Relaxed structures from a DFT study of these cases:
- rutile TiO2 with 2 Ga for Ti and 1 O vacancy in 24 formula units; lowest arrangement found, stress-free
- anatase TiO2 with 2 Ga for Ti and 1 O vacancy in 24 formula units; lowest arrangement found, stress-free

They can include metastable forms, forms that only their symmetry keeps from distorting, and reference structures, such as a clean host or a free molecule. Many lattices were held, and may come from another functional. Learned potentials proposed many of the starting structures, and made any amorphous part.

A crystal, started in the rutile structure (Ga2Ti22O47), loosely relaxed in PBEsol with the lattice free:
{"group": "Cm", "cell": {"a": 13.101, "b": 12.909, "c": 8.834, "beta": 90.1}, "sites": [["Ga", "2a", 0.2506, 0.5, 0.1684], ["Ga", "2a", 0.2699, 0.5, 0.4854], ["O", "2a", 0.1506, 0, 0.6668], ["O", "2a", 0.1553, 0, 0.3276], ["O", "2a", 0.156, 0, 0.0009], ["O", "2a", 0.1562, 0.5, 0.3395], ["O", "2a", 0.1563, 0.5, 0.9942], ["O", "2a", 0.342, 0, 0.6654], ["O", "2a", 0.3436, 0.5, 0.6684], ["O", "2a", 0.3492, 0, 0.3385], ["O", "2a", 0.3503, 0, 0.9956], ["O", "2a", 0.3569, 0.5, 0.3211], ["O", "2a", 0.3571, 0.5, 0.0047], ["O", "4b", 0.0005, 0.0974, 0.4997], ["O", "4b", 0.0009, 0.0976, 0.8324], ["O", "4b", 0.0041, 0.4033, 0.166], ["O", "4b", 0.0052, 0.0985, 0.1641], ["O", "4b", 0.0054, 0.4037, 0.8269], ["O", "4b", 0.0056, 0.4035, 0.5055], ["O", "4b", 0.0983, 0.2503, 0.3331], ["O", "4b", 0.0984, 0.2486, 0.6665], ["O", "4b", 0.0986, 0.2506, 0.9985], ["O", "4b", 0.2487, 0.351, 0.8308], ["O", "4b", 0.2496, 0.1531, 0.4999], ["O", "4b", 0.2498, 0.3498, 0.5012], ["O", "4b", 0.2506, 0.3471, 0.1659], ["O", "4b", 0.2507, 0.1526, 0.8324], ["O", "4b", 0.2519, 0.1527, 0.1656], ["O", "4b", 0.4034, 0.2493, 0.6661], ["O", "4b", 0.4035, 0.249, 0.3335], ["O", "4b", 0.4037, 0.2492, 0.998], ["Ti", "2a", 0.0035, 0, 0.6662], ["Ti", "2a", 0.012, 0, 0.0034], ["Ti", "2a", 0.015, 0.5, 0.9967], ["Ti", "2a", 0.0167, 0.5, 0.3361], ["Ti", "2a", 0.2397, 0, 0.4918], ["Ti", "2a", 0.248, 0, 0.8412], ["Ti", "2a", 0.2671, 0, 0.1706], ["Ti", "2a", 0.2727, 0.5, 0.8516], ["Ti", "2a", 0.4761, 0, 0.6659], ["Ti", "2a", 0.4983, 0.5, 0.3306], ["Ti", "4b", 0.0025, 0.2491, 0.8332], ["Ti", "4b", 0.0067, 0.2499, 0.5006], ["Ti", "4b", 0.2451, 0.2501, 0.0021], ["Ti", "4b", 0.2485, 0.2533, 0.3341], ["Ti", "4b", 0.2564, 0.251, 0.6665], ["Ti", "4b", 0.493, 0.248, 0.1671]]}

A crystal, started in the rutile structure (Ga2Ti22O47), loosely relaxed in PBEsol with the lattice free:
{"group": "Cm", "cell": {"a": 13.072, "b": 12.913, "c": 8.842, "beta": 90.07}, "sites": [["Ga", "2a", 0.0003, 0.5, 0.0014], ["Ga", "2a", 0.4763, 0.5, 0.3489], ["O", "2a", 0.0886, 0, 0.8408], ["O", "2a", 0.0915, 0.5, 0.8321], ["O", "2a", 0.0921, 0, 0.4971], ["O", "2a", 0.0924, 0.5, 0.5079], ["O", "2a", 0.0983, 0.5, 0.173], ["O", "2a", 0.3924, 0.5, 0.5187], ["O", "2a", 0.393, 0, 0.8356], ["O", "2a", 0.3933, 0.5, 0.8264], ["O", "2a", 0.3973, 0, 0.4989], ["O", "2a", 0.4028, 0.5, 0.1672], ["O", "2a", 0.4049, 0, 0.17], ["O", "4b", 0.1484, 0.2494, 0.8365], ["O", "4b", 0.1493, 0.2499, 0.502], ["O", "4b", 0.1493, 0.2516, 0.17], ["O", "4b", 0.2417, 0.0962, 0.0077], ["O", "4b", 0.2426, 0.0964, 0.3312], ["O", "4b", 0.2426, 0.4015, 0.6706], ["O", "4b", 0.2426, 0.0971, 0.6687], ["O", "4b", 0.2464, 0.4026, 0.0029], ["O", "4b", 0.2488, 0.4025, 0.3374], ["O", "4b", 0.3436, 0.2495, 0.8369], ["O", "4b", 0.3442, 0.249, 0.5026], ["O", "4b", 0.3442, 0.2492, 0.1693], ["O", "4b", 0.4952, 0.1525, 0.6698], ["O", "4b", 0.4966, 0.1539, 0.0024], ["O", "4b", 0.4976, 0.1532, 0.3364], ["O", "4b", 0.4978, 0.348, 0.6689], ["O", "4b", 0.4981, 0.3507, 0.0054], ["O", "4b", 0.4982, 0.3507, 0.3344], ["Ti", "2a", 0.0055, 0, 0.6665], ["Ti", "2a", 0.0085, 0.5, 0.3431], ["Ti", "2a", 0.2311, 0.5, 0.8349], ["Ti", "2a", 0.2391, 0, 0.4988], ["Ti", "2a", 0.2445, 0.5, 0.1696], ["Ti", "2a", 0.2461, 0, 0.838], ["Ti", "2a", 0.2491, 0.5, 0.5073], ["Ti", "2a", 0.2711, 0, 0.1695], ["Ti", "2a", 0.4751, 0.5, 0.9825], ["Ti", "2a", 0.483, 0, 0.6673], ["Ti", "4b", 0.0029, 0.2463, 0.4992], ["Ti", "4b", 0.2414, 0.2505, 0.9998], ["Ti", "4b", 0.2483, 0.2513, 0.3323], ["Ti", "4b", 0.2518, 0.2492, 0.6663], ["Ti", "4b", 0.4945, 0.2509, 0.1669], ["Ti", "4b", 0.4969, 0.2465, 0.8346]]}

A crystal, started in the rutile structure (2 Ga, 47 O and 22 Ti atoms), loosely relaxed in PBEsol with the lattice free:
71
Lattice="0.0047 0.0063 8.842 9.1838 0.0467 0.0048 0.0467 9.1827 0.0065" pbc="T T T"
O 6.05 1.489 0.022
Ti 4.608 4.566 0.014
O 6.002 6.051 0.007
O 3.263 7.839 0.014
Ti 9.173 9.224 0.02
O 0.853 3.664 1.444
O 3.715 0.932 1.47
O 8.283 0.998 1.456
Ti 2.216 2.367 1.495
O 5.558 3.721 1.457
O 3.733 5.512 1.484
O 8.27 5.488 1.455
Ti 2.32 6.885 1.518
Ti 6.907 6.904 1.468
O 0.936 8.31 1.484
O 5.54 8.339 1.483
Ti 6.718 2.154 1.671
O 1.404 1.413 2.945
O 3.209 3.224 2.942
O 7.752 3.198 2.922
O 1.4 5.983 2.929
O 6.023 6.027 2.948
O 7.831 7.836 2.948
Ti 4.497 9.138 2.934
Ti 0.058 0.03 2.963
O 5.95 1.387 3.035
Ti 4.648 4.68 2.973
Ti 9.11 4.662 2.964
O 3.206 7.786 2.963
O 3.661 0.898 4.409
O 8.31 0.967 4.425
Ti 2.409 2.351 4.441
O 0.884 3.688 4.411
O 5.528 3.748 4.425
O 3.718 5.511 4.421
O 8.294 5.508 4.43
Ti 6.962 7.029 4.43
O 0.934 8.293 4.425
O 5.504 8.282 4.407
Ti 6.976 2.418 4.495
Ti 2.254 6.831 4.492
O 5.942 1.378 5.758
Ti 0.024 0.074 5.917
O 1.413 1.422 5.896
O 3.218 3.229 5.895
O 7.792 3.224 5.946
Ti 0.063 4.517 5.905
Ti 4.665 4.647 5.927
O 1.416 5.984 5.923
O 6.028 6.035 5.899
O 3.218 7.792 5.864
O 7.834 7.836 5.902
Ti 4.676 9.179 5.908
Ga 6.73 2.17 7.252
O 3.729 0.94 7.359
O 8.286 0.99 7.391
Ti 2.284 2.295 7.404
O 0.882 3.669 7.398
O 5.551 3.725 7.391
O 3.753 5.526 7.369
O 8.283 5.489 7.404
Ti 6.971 6.836 7.374
Ti 2.419 7.005 7.406
O 0.95 8.327 7.368
O 5.548 8.348 7.373
Ti 4.621 0.062 8.842
O 1.435 1.399 8.842
O 3.202 3.239 8.843
Ga 0.211 4.789 8.843
O 1.515 6.092 8.836
O 7.847 7.824 8.85

A crystal, started in the rutile structure (Ga2Ti22O47), loosely relaxed in PBEsol with the lattice free:
{"group": "Cm", "cell": {"a": 13.078, "b": 12.913, "c": 8.847, "beta": 90.0}, "sites": [["Ga", "2a", 0.2453, 0.5, 0.5009], ["Ga", "2a", 0.2455, 0.5, 0.1641], ["O", "2a", 0.1479, 0.5, 0.3324], ["O", "2a", 0.1535, 0.5, 0.994], ["O", "2a", 0.1535, 0.5, 0.6711], ["O", "2a", 0.1565, 0, 0.006], ["O", "2a", 0.1567, 0, 0.659], ["O", "2a", 0.3402, 0, 0.3326], ["O", "2a", 0.3416, 0.5, 0.3326], ["O", "2a", 0.352, 0, 0.9882], ["O", "2a", 0.3522, 0, 0.677], ["O", "2a", 0.3523, 0.5, 0.9984], ["O", "2a", 0.3524, 0.5, 0.6667], ["O", "4b", 0.002, 0.4017, 0.8327], ["O", "4b", 0.004, 0.0963, 0.1708], ["O", "4b", 0.0044, 0.0962, 0.4943], ["O", "4b", 0.0051, 0.097, 0.8325], ["O", "4b", 0.097, 0.2516, 0.3322], ["O", "4b", 0.0972, 0.25, 0.9999], ["O", "4b", 0.0977, 0.2501, 0.6655], ["O", "4b", 0.2481, 0.149, 0.1679], ["O", "4b", 0.2485, 0.1516, 0.8325], ["O", "4b", 0.2487, 0.1492, 0.4975], ["O", "4b", 0.2496, 0.3457, 0.1654], ["O", "4b", 0.2497, 0.3458, 0.4997], ["O", "4b", 0.2509, 0.3473, 0.8325], ["O", "4b", 0.4023, 0.2506, 0.3326], ["O", "4b", 0.4025, 0.2512, 0.9994], ["O", "4b", 0.4027, 0.2511, 0.6657], ["O", "4b", 0.4979, 0.0973, 0.1648], ["O", "4b", 0.4983, 0.0973, 0.5004], ["Ti", "2a", 0.0088, 0.5, 0.3328], ["Ti", "2a", 0.0121, 0.5, 0.997], ["Ti", "2a", 0.0122, 0.5, 0.6679], ["Ti", "2a", 0.2373, 0, 0.8326], ["Ti", "2a", 0.2605, 0.5, 0.8327], ["Ti", "2a", 0.2715, 0, 0.1463], ["Ti", "2a", 0.2716, 0, 0.519], ["Ti", "2a", 0.4757, 0.5, 0.3326], ["Ti", "2a", 0.4992, 0.5, 0.6635], ["Ti", "2a", 0.4994, 0.5, 0.0022], ["Ti", "4b", 0.0061, 0.251, 0.5004], ["Ti", "4b", 0.2429, 0.2502, 0.9997], ["Ti", "4b", 0.2512, 0.2518, 0.3318], ["Ti", "4b", 0.2516, 0.2503, 0.6642], ["Ti", "4b", 0.496, 0.2505, 0.8338], ["Ti", "4b", 0.496, 0.2486, 0.1679]]}

A crystal, started in the rutile structure (Ga2Ti22O47), loosely relaxed in PBEsol with the lattice free:
{"group": "Cm", "cell": {"a": 13.068, "b": 12.909, "c": 8.848, "beta": 90.12}, "sites": [["Ga", "2a", 0.0049, 0.5, 0.666], ["Ga", "2a", 0.2704, 0.5, 0.155], ["O", "2a", 0.1494, 0, 0.3358], ["O", "2a", 0.1545, 0, 0.9973], ["O", "2a", 0.1547, 0.5, 0.0082], ["O", "2a", 0.1553, 0, 0.6706], ["O", "2a", 0.1588, 0.5, 0.6647], ["O", "2a", 0.3409, 0, 0.3347], ["O", "2a", 0.3427, 0.5, 0.3376], ["O", "2a", 0.3493, 0, 0.665], ["O", "2a", 0.3495, 0, 0.0069], ["O", "2a", 0.3531, 0.5, 0.6786], ["O", "2a", 0.3543, 0.5, 0.9858], ["O", "4b", 0.0028, 0.4023, 0.838], ["O", "4b", 0.0039, 0.4035, 0.1736], ["O", "4b", 0.0043, 0.098, 0.833], ["O", "4b", 0.007, 0.4029, 0.4932], ["O", "4b", 0.0976, 0.2497, 0.0029], ["O", "4b", 0.0978, 0.2476, 0.3342], ["O", "4b", 0.0982, 0.2507, 0.6677], ["O", "4b", 0.2484, 0.3505, 0.1708], ["O", "4b", 0.2486, 0.3506, 0.4996], ["O", "4b", 0.2488, 0.3475, 0.8355], ["O", "4b", 0.249, 0.1528, 0.1685], ["O", "4b", 0.2493, 0.1526, 0.502], ["O", "4b", 0.2512, 0.1523, 0.835], ["O", "4b", 0.402, 0.2491, 0.335], ["O", "4b", 0.4022, 0.2497, 0.0025], ["O", "4b", 0.4027, 0.2485, 0.6668], ["O", "4b", 0.4982, 0.4029, 0.168], ["O", "4b", 0.4992, 0.4026, 0.5014], ["Ti", "2a", 0.0057, 0.5, 0.0079], ["Ti", "2a", 0.0103, 0, 0.6716], ["Ti", "2a", 0.2362, 0, 0.1654], ["Ti", "2a", 0.2401, 0.5, 0.8409], ["Ti", "2a", 0.246, 0, 0.5091], ["Ti", "2a", 0.2655, 0, 0.8393], ["Ti", "2a", 0.2696, 0.5, 0.5243], ["Ti", "2a", 0.476, 0, 0.3336], ["Ti", "2a", 0.4967, 0.5, 0.3403], ["Ti", "2a", 0.499, 0.5, 0.9954], ["Ti", "4b", 0.0001, 0.2548, 0.5031], ["Ti", "4b", 0.2433, 0.2515, 0.0039], ["Ti", "4b", 0.2446, 0.2484, 0.67], ["Ti", "4b", 0.2483, 0.2525, 0.3352], ["Ti", "4b", 0.4936, 0.244, 0.837], ["Ti", "4b", 0.4981, 0.2544, 0.1711]]}

A crystal, started in the rutile structure (Ga2Ti22O47), relaxed in PBEsol with the lattice free:
{"group": "Amm2", "cell": {"a": 8.835, "b": 12.908, "c": 13.071}, "sites": [["Ga", "4c", 0.3191, 0, 0.4812], ["O", "2b", 0.5, 0, 0.1003], ["O", "2b", 0.5, 0, 0.405], ["O", "2b", 0.5, 0, 0.9089], ["O", "4c", 0.1526, 0, 0.394], ["O", "4c", 0.1632, 0, 0.0956], ["O", "4c", 0.1694, 0, 0.5946], ["O", "4c", 0.1714, 0, 0.9007], ["O", "4d", 0, 0.097, 0.7479], ["O", "4d", 0, 0.0988, 0.2447], ["O", "4d", 0, 0.1522, 0.5014], ["O", "4d", 0, 0.1528, 0.9991], ["O", "4e", 0.5, 0.2482, 0.153], ["O", "4e", 0.5, 0.249, 0.8478], ["O", "8f", 0.1673, 0.2492, 0.6528], ["O", "8f", 0.1676, 0.2497, 0.8478], ["O", "8f", 0.3332, 0.1533, 0.0012], ["O", "8f", 0.3332, 0.0975, 0.2506], ["O", "8f", 0.3355, 0.1493, 0.5021], ["O", "8f", 0.3388, 0.0964, 0.7455], ["Ti", "2a", 0, 0, 0.4979], ["Ti", "2a", 0, 0, 0.983], ["Ti", "2b", 0.5, 0, 0.2559], ["Ti", "2b", 0.5, 0, 0.7748], ["Ti", "4c", 0.1641, 0, 0.2461], ["Ti", "4c", 0.1695, 0, 0.7378], ["Ti", "4c", 0.3275, 0, 0.01], ["Ti", "4d", 0, 0.2487, 0.7577], ["Ti", "4e", 0.5, 0.2462, 0.4967], ["Ti", "8f", 0.1674, 0.2497, 0.5049], ["Ti", "8f", 0.3339, 0.2496, 0.2478]]}

A crystal, started in the rutile structure (Ga2Ti22O47), relaxed in r2SCAN+rVV10 with the lattice free:
{"group": "Amm2", "cell": {"a": 8.867, "b": 12.888, "c": 13.03}, "sites": [["Ga", "4c", 0.3196, 0, 0.4819], ["O", "2b", 0.5, 0, 0.1005], ["O", "2b", 0.5, 0, 0.4059], ["O", "2b", 0.5, 0, 0.9085], ["O", "4c", 0.154, 0, 0.3945], ["O", "4c", 0.1638, 0, 0.0958], ["O", "4c", 0.169, 0, 0.5946], ["O", "4c", 0.1708, 0, 0.9003], ["O", "4d", 0, 0.0971, 0.7477], ["O", "4d", 0, 0.0988, 0.245], ["O", "4d", 0, 0.1521, 0.5011], ["O", "4d", 0, 0.1527, 0.9991], ["O", "4e", 0.5, 0.2477, 0.1528], ["O", "4e", 0.5, 0.2489, 0.8479], ["O", "8f", 0.1673, 0.2493, 0.6526], ["O", "8f", 0.1674, 0.2496, 0.8479], ["O", "8f", 0.3331, 0.1532, 0.001], ["O", "8f", 0.3333, 0.0975, 0.2509], ["O", "8f", 0.3357, 0.149, 0.5024], ["O", "8f", 0.339, 0.0965, 0.7449], ["Ti", "2a", 0, 0, 0.4982], ["Ti", "2a", 0, 0, 0.9835], ["Ti", "2b", 0.5, 0, 0.2563], ["Ti", "2b", 0.5, 0, 0.774], ["Ti", "4c", 0.1641, 0, 0.2468], ["Ti", "4c", 0.1694, 0, 0.7384], ["Ti", "4c", 0.3277, 0, 0.0098], ["Ti", "4d", 0, 0.2488, 0.7554], ["Ti", "4e", 0.5, 0.2458, 0.4985], ["Ti", "8f", 0.1675, 0.2497, 0.5036], ["Ti", "8f", 0.3339, 0.2494, 0.2487]]}

A crystal, started in the rutile structure (Ga2Ti22O47), relaxed in LDA with the lattice free:
{"group": "Amm2", "cell": {"a": 8.773, "b": 12.801, "c": 12.932}, "sites": [["Ga", "4c", 0.319, 0, 0.4817], ["O", "2b", 0.5, 0, 0.1006], ["O", "2b", 0.5, 0, 0.4054], ["O", "2b", 0.5, 0, 0.9087], ["O", "4c", 0.1526, 0, 0.394], ["O", "4c", 0.1621, 0, 0.0954], ["O", "4c", 0.1697, 0, 0.5949], ["O", "4c", 0.172, 0, 0.8998], ["O", "4d", 0, 0.0972, 0.7479], ["O", "4d", 0, 0.099, 0.2446], ["O", "4d", 0, 0.1521, 0.5014], ["O", "4d", 0, 0.1525, 0.9987], ["O", "4e", 0.5, 0.2479, 0.1527], ["O", "4e", 0.5, 0.2489, 0.8482], ["O", "8f", 0.1671, 0.2492, 0.6525], ["O", "8f", 0.1675, 0.2497, 0.8481], ["O", "8f", 0.3332, 0.0976, 0.2506], ["O", "8f", 0.3333, 0.153, 0.0012], ["O", "8f", 0.3354, 0.149, 0.5022], ["O", "8f", 0.339, 0.0967, 0.7451], ["Ti", "2a", 0, 0, 0.4999], ["Ti", "2a", 0, 0, 0.984], ["Ti", "2b", 0.5, 0, 0.2561], ["Ti", "2b", 0.5, 0, 0.7738], ["Ti", "4c", 0.1646, 0, 0.2468], ["Ti", "4c", 0.1691, 0, 0.7397], ["Ti", "4c", 0.3278, 0, 0.0098], ["Ti", "4d", 0, 0.2494, 0.7534], ["Ti", "4e", 0.5, 0.2463, 0.4998], ["Ti", "8f", 0.1674, 0.2496, 0.5027], ["Ti", "8f", 0.3338, 0.2497, 0.2495]]}

A crystal, started in the anatase structure (Ga2Ti22O47), loosely relaxed in PBEsol with the lattice free:
{"group": "P2/m", "cell": {"a": 9.66, "b": 7.488, "c": 11.4, "beta": 90.02}, "sites": [["Ga", "2n", 0.3621, 0.5, 0.7696], ["O", "1h", 0.5, 0.5, 0.5], ["O", "2m", 0.1651, 0, 0.4184], ["O", "2m", 0.1687, 0, 0.0818], ["O", "2m", 0.1697, 0, 0.7528], ["O", "2m", 0.4181, 0, 0.9169], ["O", "2m", 0.4192, 0, 0.5815], ["O", "2m", 0.4203, 0, 0.2507], ["O", "2n", 0.1616, 0.5, 0.7532], ["O", "2n", 0.1622, 0.5, 0.4153], ["O", "2n", 0.1694, 0.5, 0.0851], ["O", "2n", 0.4164, 0.5, 0.9255], ["O", "2n", 0.437, 0.5, 0.2512], ["O", "4o", 0.0809, 0.2474, 0.2496], ["O", "4o", 0.0816, 0.2493, 0.9174], ["O", "4o", 0.0823, 0.2482, 0.5833], ["O", "4o", 0.3257, 0.248, 0.4122], ["O", "4o", 0.3302, 0.2511, 0.742], ["O", "4o", 0.3309, 0.2493, 0.0889], ["Ti", "2m", 0.3759, 0, 0.4167], ["Ti", "2m", 0.3763, 0, 0.7484], ["Ti", "2m", 0.3778, 0, 0.084], ["Ti", "2n", 0.3613, 0.5, 0.3959], ["Ti", "2n", 0.3735, 0.5, 0.0821], ["Ti", "4o", 0.1203, 0.2464, 0.4164], ["Ti", "4o", 0.1227, 0.2482, 0.0833], ["Ti", "4o", 0.1235, 0.2487, 0.7498]]}

A crystal, started in the anatase structure (Ga2Ti22O47), loosely relaxed in PBEsol with the lattice free:
{"group": "Pm", "cell": {"a": 9.654, "b": 7.509, "c": 11.33, "beta": 90.13}, "sites": [["Ga", "1a", 0.0093, 0, 0.0177], ["Ga", "1a", 0.0124, 0, 0.6463], ["O", "1a", 0.2058, 0, 0.3335], ["O", "1a", 0.2097, 0, 0.0045], ["O", "1a", 0.2125, 0, 0.6629], ["O", "1a", 0.5373, 0, 0.8368], ["O", "1a", 0.5419, 0, 0.1678], ["O", "1a", 0.5448, 0, 0.5074], ["O", "1a", 0.7789, 0, 0.3382], ["O", "1a", 0.8153, 0, 0.678], ["O", "1a", 0.8257, 0, 0.9641], ["O", "1a", 0.9455, 0, 0.1733], ["O", "1a", 0.9515, 0, 0.4905], ["O", "1b", 0.2051, 0.5, 0.6649], ["O", "1b", 0.2063, 0.5, 0.0021], ["O", "1b", 0.208, 0.5, 0.3346], ["O", "1b", 0.5374, 0.5, 0.8386], ["O", "1b", 0.5448, 0.5, 0.4985], ["O", "1b", 0.545, 0.5, 0.171], ["O", "1b", 0.7915, 0.5, 0.999], ["O", "1b", 0.7932, 0.5, 0.3333], ["O", "1b", 0.7939, 0.5, 0.6661], ["O", "1b", 0.9525, 0.5, 0.8336], ["O", "1b", 0.955, 0.5, 0.1665], ["O", "1b", 0.9568, 0.5, 0.4999], ["O", "2c", 0.045, 0.2492, 0.6736], ["O", "2c", 0.0455, 0.2515, 0.3316], ["O", "2c", 0.046, 0.2515, 0.9965], ["O", "2c", 0.2923, 0.2523, 0.8342], ["O", "2c", 0.2947, 0.2525, 0.4999], ["O", "2c", 0.2951, 0.2535, 0.1683], ["O", "2c", 0.4559, 0.2528, 0.6676], ["O", "2c", 0.4567, 0.25, 0.0016], ["O", "2c", 0.4584, 0.2457, 0.3348], ["O", "2c", 0.6994, 0.254, 0.8263], ["O", "2c", 0.7074, 0.2491, 0.5063], ["O", "2c", 0.7075, 0.248, 0.1604], ["Ti", "1a", 0.007, 0, 0.3325], ["Ti", "1a", 0.7335, 0, 0.828], ["Ti", "1a", 0.7469, 0, 0.1829], ["Ti", "1a", 0.7489, 0, 0.5084], ["Ti", "1b", 0.7491, 0.5, 0.8325], ["Ti", "1b", 0.7512, 0.5, 0.1647], ["Ti", "1b", 0.752, 0.5, 0.5009], ["Ti", "1b", 0.9983, 0.5, 0.3333], ["Ti", "1b", 0.999, 0.5, 0.9991], ["Ti", "1b", 0.999, 0.5, 0.6684], ["Ti", "2c", 0.2497, 0.2514, 0.0008], ["Ti", "2c", 0.2505, 0.2515, 0.6679], ["Ti", "2c", 0.2529, 0.2532, 0.334], ["Ti", "2c", 0.4956, 0.2547, 0.8346], ["Ti", "2c", 0.4988, 0.251, 0.5014], ["Ti", "2c", 0.4994, 0.2503, 0.1663]]}

A crystal, started in the anatase structure (Ga2Ti22O47), loosely relaxed in PBEsol with the lattice free:
{"group": "Pmm2", "cell": {"a": 7.515, "b": 11.3, "c": 9.651}, "sites": [["Ga", "2h", 0.5, 0.3161, 0.2592], ["O", "1a", 0, 0, 0.0435], ["O", "1a", 0, 0, 0.4582], ["O", "1b", 0, 0.5, 0.2022], ["O", "1b", 0, 0.5, 0.7874], ["O", "1c", 0.5, 0, 0.0309], ["O", "1c", 0.5, 0, 0.4561], ["O", "1d", 0.5, 0.5, 0.7878], ["O", "2e", 0.2485, 0, 0.2956], ["O", "2e", 0.2548, 0, 0.7086], ["O", "2f", 0.2462, 0.5, 0.9501], ["O", "2f", 0.247, 0.5, 0.5425], ["O", "2g", 0, 0.1638, 0.7952], ["O", "2g", 0, 0.1669, 0.2064], ["O", "2g", 0, 0.3307, 0.4552], ["O", "2g", 0, 0.3335, 0.0425], ["O", "2h", 0.5, 0.1592, 0.2003], ["O", "2h", 0.5, 0.1702, 0.7943], ["O", "2h", 0.5, 0.3298, 0.4603], ["O", "2h", 0.5, 0.3532, 0.0663], ["O", "4i", 0.2475, 0.1659, 0.545], ["O", "4i", 0.249, 0.3331, 0.7064], ["O", "4i", 0.2499, 0.3402, 0.295], ["O", "4i", 0.2515, 0.1729, 0.958], ["Ti", "1a", 0, 0, 0.2491], ["Ti", "1b", 0, 0.5, 0.9991], ["Ti", "1c", 0.5, 0, 0.2565], ["Ti", "1d", 0.5, 0.5, 0.9829], ["Ti", "2e", 0.2473, 0, 0.5025], ["Ti", "2f", 0.2449, 0.5, 0.7459], ["Ti", "2g", 0, 0.168, 0.0014], ["Ti", "2g", 0, 0.3347, 0.2493], ["Ti", "2h", 0.5, 0.1639, 0.9997], ["Ti", "4i", 0.2489, 0.3335, 0.4995], ["Ti", "4i", 0.2497, 0.1675, 0.7497]]}

A crystal, started in the anatase structure (Ga2Ti22O47), loosely relaxed in PBEsol with the lattice free:
{"group": "Pm", "cell": {"a": 9.644, "b": 7.5, "c": 11.394, "beta": 90.11}, "sites": [["Ga", "1a", 0.011, 0, 0.6448], ["Ga", "1a", 0.7489, 0, 0.5081], ["O", "1a", 0.2046, 0, 0.334], ["O", "1a", 0.2114, 0, 0.6637], ["O", "1a", 0.2115, 0, 0.0015], ["O", "1a", 0.5345, 0, 0.8309], ["O", "1a", 0.5383, 0, 0.1724], ["O", "1a", 0.5404, 0, 0.5063], ["O", "1a", 0.7802, 0, 0.3368], ["O", "1a", 0.8138, 0, 0.6763], ["O", "1a", 0.8494, 0, 0.9422], ["O", "1a", 0.9431, 0, 0.1692], ["O", "1a", 0.9537, 0, 0.4895], ["O", "1b", 0.2043, 0.5, 0.6641], ["O", "1b", 0.2067, 0.5, 0.335], ["O", "1b", 0.2075, 0.5, 0.0006], ["O", "1b", 0.5376, 0.5, 0.8377], ["O", "1b", 0.5432, 0.5, 0.4979], ["O", "1b", 0.5437, 0.5, 0.1701], ["O", "1b", 0.7925, 0.5, 0.9984], ["O", "1b", 0.7926, 0.5, 0.3311], ["O", "1b", 0.7942, 0.5, 0.6677], ["O", "1b", 0.9545, 0.5, 0.835], ["O", "1b", 0.9546, 0.5, 0.1647], ["O", "1b", 0.9566, 0.5, 0.499], ["O", "2c", 0.0436, 0.2514, 0.3271], ["O", "2c", 0.0436, 0.2495, 0.6735], ["O", "2c", 0.0466, 0.2497, 0.0005], ["O", "2c", 0.2909, 0.2524, 0.834], ["O", "2c", 0.2916, 0.2502, 0.4994], ["O", "2c", 0.2936, 0.2518, 0.1672], ["O", "2c", 0.4543, 0.2565, 0.6672], ["O", "2c", 0.4561, 0.2501, 0.3339], ["O", "2c", 0.4565, 0.2491, 0.0009], ["O", "2c", 0.6987, 0.2531, 0.8292], ["O", "2c", 0.7049, 0.2523, 0.5052], ["O", "2c", 0.7061, 0.2474, 0.1573], ["Ti", "1a", 0.0054, 0, 0.336], ["Ti", "1a", 0.0106, 0, 0.0213], ["Ti", "1a", 0.7319, 0, 0.8181], ["Ti", "1a", 0.7396, 0, 0.1885], ["Ti", "1b", 0.7494, 0.5, 0.8323], ["Ti", "1b", 0.7503, 0.5, 0.5006], ["Ti", "1b", 0.7513, 0.5, 0.1644], ["Ti", "1b", 0.9961, 0.5, 0.3332], ["Ti", "1b", 0.9975, 0.5, 0.6674], ["Ti", "1b", 0.9983, 0.5, 0.9989], ["Ti", "2c", 0.2499, 0.2516, 0.666], ["Ti", "2c", 0.2525, 0.2534, 0.3354], ["Ti", "2c", 0.2534, 0.2527, 0], ["Ti", "2c", 0.4936, 0.2548, 0.8323], ["Ti", "2c", 0.4963, 0.2519, 0.167], ["Ti", "2c", 0.5007, 0.2494, 0.5009]]}
